Relaxed point defects in BeSe (R3m)

Each is one defect in a periodic cell, named by the atoms that it adds and removes. Nearby atoms may have rearranged, and its site needn't be the most stable one. Unless it was free, the lattice is the bulk crystal's, which may come from another functional.

Br in place of one Se atom (Be35BrSe34, charge -1), loosely relaxed in r2SCAN:
70
Lattice="-7.2915 -6.3146 0 1.8229 -9.4719 0 0 -2.1049 14.9429" pbc="T T T"
Be -3.671 -12.644 0.008
Be -5.493 -9.472 0.014
Be -7.278 -6.339 0.004
Be -3.647 -6.285 0.018
Be -0.021 -6.312 0.008
Be -1.813 -3.171 0.014
Se -5.474 -15.79 2.25
Se -3.661 -12.631 2.255
Se -5.48 -9.471 2.259
Se -1.834 -9.472 2.299
Se -3.657 -6.304 2.262
Se -0.012 -6.318 2.256
Se -1.832 -3.151 2.26
Be -5.486 -11.586 2.991
Be -1.838 -11.532 3.01
Be -0.053 -8.457 3.002
Be -3.613 -8.447 3.004
Be -5.484 -5.267 3
Be -1.833 -5.261 2.994
Be -0.009 -2.112 2.999
Se -3.655 -14.733 5.235
Se -5.482 -11.574 5.224
Se -3.66 -8.419 5.241
Se -0.005 -8.417 5.242
Se -1.829 -5.266 5.227
Se -0.005 -2.109 5.235
Se -1.833 -11.585 5.252
Be -5.482 -13.685 5.963
Be -3.656 -10.529 5.981
Be -0.008 -10.531 5.971
Be -5.474 -7.373 5.974
Be -1.833 -7.378 5.974
Be -3.653 -4.22 5.985
Be -0.013 -4.221 5.979
Se -5.48 -13.672 8.195
Se -1.837 -13.695 8.205
Se -3.66 -10.514 8.202
Se -0.002 -10.52 8.206
Se -5.468 -7.368 8.197
Se -1.824 -7.374 8.199
Se -0.018 -4.215 8.203
Be -5.451 -15.783 8.867
Be -3.647 -12.623 8.924
Be -1.847 -3.171 8.938
Be -5.512 -9.466 9.007
Be -1.837 -9.483 8.95
Be -3.644 -6.355 9.018
Be -0.019 -6.322 8.966
Se -3.725 -12.65 11.138
Se -1.795 -3.212 11.148
Br -5.389 -15.732 11.152
Se -5.53 -9.465 11.179
Se -1.801 -9.421 11.161
Se -3.634 -6.345 11.198
Se -0.015 -6.324 11.209
Be -5.318 -7.466 11.935
Be -1.87 -7.352 11.942
Be 0.026 -4.182 11.946
Be -5.487 -13.586 11.979
Be -1.85 -12.922 12.236
Be -2.968 -10.922 12.241
Be -0.751 -10.981 12.253
Be -1.834 -11.585 14.142
Se -1.834 -13.774 14.247
Se -5.48 -13.682 14.193
Se -3.723 -10.483 14.242
Se 0.078 -10.494 14.211
Se -5.48 -7.372 14.185
Se -1.824 -7.383 14.193
Se -0.017 -4.225 14.195

Br in place of one Se atom (Be35BrSe34, atomic moments summing to 0.4 μB), relaxed in r2SCAN:
70
Lattice="-7.2915 -6.3146 0 1.8229 -9.4719 0 0 -2.1049 14.9429" pbc="T T T"
Be -3.641 -12.632 0.002
Be -5.482 -9.455 0.012
Be -3.649 -6.31 0.006
Be -1.83 -3.164 0.01
Be 0.001 -0.007 -0.001
Se -5.474 -15.784 2.244
Se -3.653 -12.627 2.245
Se -1.836 -9.471 2.236
Se -3.653 -6.301 2.247
Se -0.008 -6.307 2.24
Se -5.476 -9.47 2.255
Se -1.83 -3.152 2.252
Be -5.479 -11.585 2.988
Be -1.833 -11.569 2.991
Be -3.645 -8.423 2.984
Be -0.02 -8.427 2.978
Be -5.479 -5.265 2.993
Be -1.828 -5.261 2.996
Be -0.007 -2.108 2.992
Se -3.65 -14.735 5.228
Se -5.469 -11.569 5.22
Se -1.822 -11.573 5.23
Se -3.647 -8.421 5.219
Se 0 -8.419 5.218
Se -1.822 -5.258 5.229
Se 0 -2.099 5.227
Be -5.474 -13.682 5.95
Be -3.646 -10.529 5.97
Be 0 -10.525 5.972
Be -5.464 -7.375 5.963
Be -1.825 -7.372 5.958
Be -3.649 -4.213 5.965
Be 0.001 -4.212 5.966
Se -5.466 -13.672 8.192
Se -1.821 -13.678 8.198
Se -3.638 -10.517 8.203
Se 0.006 -10.522 8.221
Se -5.446 -7.364 8.207
Se -1.822 -7.353 8.194
Se 0.01 -4.214 8.201
Be -5.444 -15.783 8.852
Be -3.643 -12.629 8.944
Be -1.817 -3.173 8.947
Be -5.466 -9.48 8.967
Be -1.823 -9.46 8.952
Be -3.63 -6.31 8.983
Be -0.002 -6.322 8.956
Br -5.387 -15.769 11.169
Se -3.655 -12.63 11.182
Se -5.462 -9.485 11.21
Se -1.845 -9.432 11.18
Se -3.624 -6.291 11.226
Se 0.013 -6.327 11.206
Se -1.793 -3.206 11.175
Be -5.449 -13.571 11.983
Be -1.814 -13.578 11.999
Be -3.573 -10.546 11.983
Be -5.35 -7.417 11.973
Be -1.821 -7.355 11.963
Be 0.022 -4.207 11.966
Be -0.825 -11.008 12.293
Se -5.469 -13.68 14.19
Se -1.825 -13.71 14.215
Se -3.675 -10.515 14.206
Se 0.017 -10.522 14.238
Se -5.473 -7.368 14.185
Se -1.825 -7.372 14.193
Se -0.009 -4.218 14.193
Be -1.829 -11.573 14.874
Be -0.006 -8.414 14.937

Br in place of one Se atom (Be80BrSe79, charge +1), relaxed in r2SCAN:
160
Lattice="14.583 0 0 7.2915 -12.6292 0 7.2915 -4.2097 -14.9429" pbc="T T T"
Be 18.227 -16.834 -14.935
Be 21.874 -16.821 -14.928
Be 25.521 -16.833 -14.935
Be 16.41 -13.686 -14.936
Be 20.053 -13.681 -14.934
Be 23.694 -13.68 -14.935
Be 27.338 -13.686 -14.935
Be 14.581 -10.543 -14.937
Be 18.242 -10.533 -14.929
Be 21.873 -10.527 -14.934
Be 25.504 -10.533 -14.929
Be 12.743 -7.358 -14.936
Be 16.421 -7.357 -14.937
Be 20.057 -7.369 -14.935
Be 23.692 -7.37 -14.935
Be 7.291 -4.211 -14.939
Se 12.756 -13.681 -12.693
Se 16.404 -13.68 -12.694
Se 20.051 -13.68 -12.693
Se 23.693 -13.68 -12.693
Se 10.933 -10.525 -12.693
Se 14.581 -10.524 -12.701
Se 18.227 -10.524 -12.693
Se 21.872 -10.526 -12.693
Se 9.111 -7.368 -12.693
Se 12.758 -7.366 -12.7
Se 16.404 -7.366 -12.701
Se 20.048 -7.367 -12.694
Se 7.289 -4.209 -12.696
Se 10.936 -4.208 -12.694
Se 14.581 -4.208 -12.693
Se 18.225 -4.208 -12.694
Be 16.405 -15.786 -11.951
Be 27.342 -15.787 -11.951
Be 10.935 -6.314 -11.95
Be 21.872 -6.314 -11.952
Be 20.05 -15.784 -11.945
Be 23.697 -15.784 -11.944
Be 14.582 -12.631 -11.949
Be 18.229 -12.631 -11.945
Be 21.873 -12.629 -11.941
Be 25.517 -12.632 -11.944
Be 12.758 -9.473 -11.948
Be 16.405 -9.472 -11.947
Be 20.052 -9.473 -11.945
Be 23.694 -9.473 -11.945
Be 14.582 -6.314 -11.947
Be 18.228 -6.314 -11.949
Se 10.935 -12.632 -9.711
Se 14.581 -12.63 -9.715
Se 18.228 -12.632 -9.712
Se 21.873 -12.63 -9.708
Se 9.111 -9.473 -9.712
Se 12.757 -9.474 -9.715
Se 16.406 -9.475 -9.714
Se 20.051 -9.473 -9.712
Se 7.291 -6.317 -9.717
Se 10.936 -6.317 -9.716
Se 14.58 -6.314 -9.714
Se 18.228 -6.316 -9.716
Se 5.467 -3.158 -9.715
Se 9.114 -3.158 -9.716
Se 12.758 -3.157 -9.712
Se 16.405 -3.158 -9.712
Be 14.583 -14.734 -8.992
Be 18.231 -14.735 -8.971
Be 21.874 -14.735 -8.967
Be 25.518 -14.735 -8.972
Be 12.758 -11.579 -8.971
Be 16.408 -11.58 -8.971
Be 20.052 -11.579 -8.967
Be 23.696 -11.579 -8.967
Be 10.935 -8.423 -8.971
Be 14.583 -8.422 -8.973
Be 18.23 -8.423 -8.971
Be 21.874 -8.424 -8.971
Be 9.117 -5.266 -8.992
Be 12.759 -5.262 -8.971
Be 16.405 -5.263 -8.972
Be 20.05 -5.266 -8.991
Se 9.116 -11.58 -6.728
Se 12.761 -11.581 -6.732
Se 16.405 -11.581 -6.731
Se 20.051 -11.579 -6.728
Se 7.291 -8.426 -6.73
Se 10.937 -8.422 -6.732
Se 14.583 -8.421 -6.735
Se 18.23 -8.421 -6.732
Se 5.459 -5.271 -6.737
Se 9.123 -5.271 -6.737
Se 12.759 -5.265 -6.731
Se 16.407 -5.265 -6.732
Se 3.644 -2.107 -6.73
Se 7.291 -2.098 -6.737
Se 10.941 -2.106 -6.729
Se 14.585 -2.108 -6.728
Be 7.293 -4.214 -6.187
Be 12.75 -13.68 -5.991
Be 16.418 -13.68 -5.992
Be 20.059 -13.683 -5.979
Be 23.696 -13.683 -5.979
Be 10.938 -10.529 -5.982
Be 14.584 -10.525 -5.981
Be 18.231 -10.529 -5.982
Be 21.876 -10.534 -5.979
Be 9.114 -7.384 -5.991
Be 12.762 -7.372 -5.981
Be 16.406 -7.371 -5.981
Be 20.054 -7.383 -5.991
Be 10.948 -4.206 -5.992
Be 14.584 -4.212 -5.981
Be 18.22 -4.207 -5.991
Se 12.755 -13.679 -3.734
Se 16.417 -13.679 -3.736
Se 7.294 -10.524 -3.728
Se 10.938 -10.528 -3.731
Se 14.585 -10.526 -3.731
Se 18.232 -10.528 -3.731
Se 9.117 -7.38 -3.736
Se 12.764 -7.371 -3.73
Se 16.406 -7.371 -3.731
Se 20.053 -7.381 -3.735
Br 7.294 -4.213 -3.734
Se 10.948 -4.209 -3.735
Se 14.586 -4.212 -3.731
Se 18.224 -4.21 -3.735
Se 1.829 -1.058 -3.728
Se 12.758 -1.058 -3.728
Be 9.115 -11.58 -2.98
Be 12.76 -11.56 -2.978
Be 16.408 -11.56 -2.977
Be 20.054 -11.58 -2.98
Be 7.292 -8.431 -2.968
Be 10.953 -8.432 -2.978
Be 14.584 -8.422 -2.979
Be 18.214 -8.432 -2.977
Be 12.778 -5.273 -2.977
Be 16.392 -5.273 -2.978
Be 3.64 -2.104 -2.969
Be 10.946 -2.103 -2.967
Be 14.584 -2.106 -2.98
Be 5.315 -5.357 -2.923
Be 9.271 -5.355 -2.921
Be 7.294 -1.921 -2.92
Se 9.115 -11.578 -0.747
Se 12.761 -11.575 -0.747
Se 16.405 -11.575 -0.747
Se 20.052 -11.577 -0.747
Se 7.292 -8.427 -0.745
Se 10.94 -8.421 -0.747
Se 14.583 -8.42 -0.745
Se 18.227 -8.421 -0.746
Se 5.468 -5.263 -0.741
Se 9.114 -5.263 -0.739
Se 12.761 -5.265 -0.747
Se 16.404 -5.265 -0.747
Se 3.641 -2.103 -0.746
Se 7.292 -2.104 -0.739
Se 10.944 -2.102 -0.745
Se 14.584 -2.107 -0.748

Br in place of one Se atom (Be35BrSe34, atomic moments summing to 0.4 μB), relaxed in HSE06:
70
Lattice="-7.2915 -6.3146 0 1.8229 -9.4719 0 0 -2.1049 14.9429" pbc="T T T"
Be -3.638 -12.632 0.002
Be -5.48 -9.455 0.005
Be -3.656 -6.306 0.007
Be -1.833 -3.166 0.011
Se -5.473 -15.781 2.245
Se -3.655 -12.625 2.246
Se -5.477 -9.468 2.249
Se -1.839 -9.471 2.244
Se -3.651 -6.305 2.248
Se -0.006 -6.308 2.243
Se -1.83 -3.151 2.253
Be -5.479 -11.581 2.989
Be -1.833 -11.571 2.993
Be -3.648 -8.424 2.989
Be -0.021 -8.429 2.98
Be -5.476 -5.264 2.99
Be -1.828 -5.261 2.994
Be -0.007 -2.107 2.991
Se -3.646 -14.733 5.224
Se -5.469 -11.573 5.223
Se -1.822 -11.573 5.231
Se -3.646 -8.416 5.225
Se -0.003 -8.419 5.22
Se -1.822 -5.258 5.228
Se 0.001 -2.101 5.228
Be -5.473 -13.686 5.95
Be -3.647 -10.527 5.968
Be 0.001 -10.527 5.97
Be -5.465 -7.372 5.962
Be -1.824 -7.369 5.965
Be -3.647 -4.213 5.969
Be 0.001 -4.214 5.969
Se -5.467 -13.668 8.189
Se -1.82 -13.68 8.202
Se -3.645 -10.52 8.201
Se 0.011 -10.515 8.217
Se -5.445 -7.368 8.203
Se -1.818 -7.362 8.202
Se 0.006 -4.209 8.205
Be -5.438 -15.779 8.848
Be -3.643 -12.632 8.943
Be -1.82 -3.166 8.947
Be -5.468 -9.481 8.97
Be -1.827 -9.471 8.952
Be -3.629 -6.314 8.977
Be -0.002 -6.319 8.955
Br -5.366 -15.754 11.161
Se -3.649 -12.623 11.179
Se -5.462 -9.484 11.211
Se -1.857 -9.434 11.18
Se -3.614 -6.3 11.218
Se 0.01 -6.324 11.205
Se -1.801 -3.215 11.176
Be -5.446 -13.567 11.975
Be -1.819 -13.579 11.998
Be -3.573 -10.549 11.987
Be -5.343 -7.415 11.97
Be -1.817 -7.357 11.965
Be 0.022 -4.204 11.966
Be -0.829 -11.01 12.287
Se -5.465 -13.683 14.185
Se -1.823 -13.704 14.212
Se -3.668 -10.514 14.208
Se 0.007 -10.524 14.238
Se -5.482 -7.368 14.184
Se -1.826 -7.376 14.195
Se -0.013 -4.221 14.193
Be -1.829 -11.574 14.884
Be -0.004 -8.412 14.939
Be -0.006 -2.116 14.941

Br in place of one Se atom (Be35BrSe34, charge -1), relaxed in HSE06:
70
Lattice="-7.2915 -6.3146 0 1.8229 -9.4719 0 0 -2.1049 14.9429" pbc="T T T"
Be -3.671 -12.643 0.008
Be -5.493 -9.474 0.016
Be -7.277 -6.341 0.008
Be -3.648 -6.28 0.018
Be -0.021 -6.311 0.009
Be -1.809 -3.169 0.018
Se -5.479 -15.785 2.255
Se -3.656 -12.626 2.257
Se -5.475 -9.47 2.262
Se -1.832 -9.471 2.275
Se -3.658 -6.312 2.263
Se -0.015 -6.319 2.257
Se -1.836 -3.149 2.264
Be -5.485 -11.587 2.99
Be -1.837 -11.523 3.013
Be -3.605 -8.453 3.008
Be -0.06 -8.458 3.004
Be -5.483 -5.266 2.998
Be -1.837 -5.262 2.994
Be -0.009 -2.112 2.995
Se -3.654 -14.733 5.234
Se -5.478 -11.575 5.226
Se -3.661 -8.414 5.245
Se -0.001 -8.417 5.242
Se -1.831 -5.267 5.229
Se -0.008 -2.108 5.231
Se -1.833 -11.586 5.255
Be -5.481 -13.686 5.965
Be -3.655 -10.526 5.985
Be -0.009 -10.531 5.975
Be -5.478 -7.373 5.976
Be -1.83 -7.379 5.978
Be -3.654 -4.22 5.989
Be -0.013 -4.222 5.975
Se -5.474 -13.664 8.197
Se -1.836 -13.706 8.21
Se -3.672 -10.51 8.208
Se 0.003 -10.524 8.211
Se -5.471 -7.365 8.197
Se -1.822 -7.376 8.204
Se -0.019 -4.216 8.2
Be -5.451 -15.776 8.869
Be -3.64 -12.621 8.925
Be -1.838 -9.489 8.944
Be -1.848 -3.176 8.938
Be -5.521 -9.461 9.009
Be -3.644 -6.364 9.021
Be -0.017 -6.321 8.965
Se -3.727 -12.641 11.141
Br -5.378 -15.728 11.151
Se -5.526 -9.471 11.183
Se -1.807 -9.428 11.157
Se -3.622 -6.342 11.202
Se -0.02 -6.32 11.208
Se -1.806 -3.218 11.151
Be -5.31 -7.468 11.928
Be -1.865 -7.36 11.941
Be 0.022 -4.179 11.941
Be -5.49 -13.585 11.972
Be -1.856 -12.922 12.235
Be -2.969 -10.919 12.242
Be -0.752 -10.98 12.251
Be -1.836 -11.585 14.128
Se -1.832 -13.772 14.248
Se -5.48 -13.684 14.188
Se -3.722 -10.481 14.245
Se 0.073 -10.499 14.217
Se -5.483 -7.372 14.178
Se -1.823 -7.38 14.19
Se -0.015 -4.225 14.188
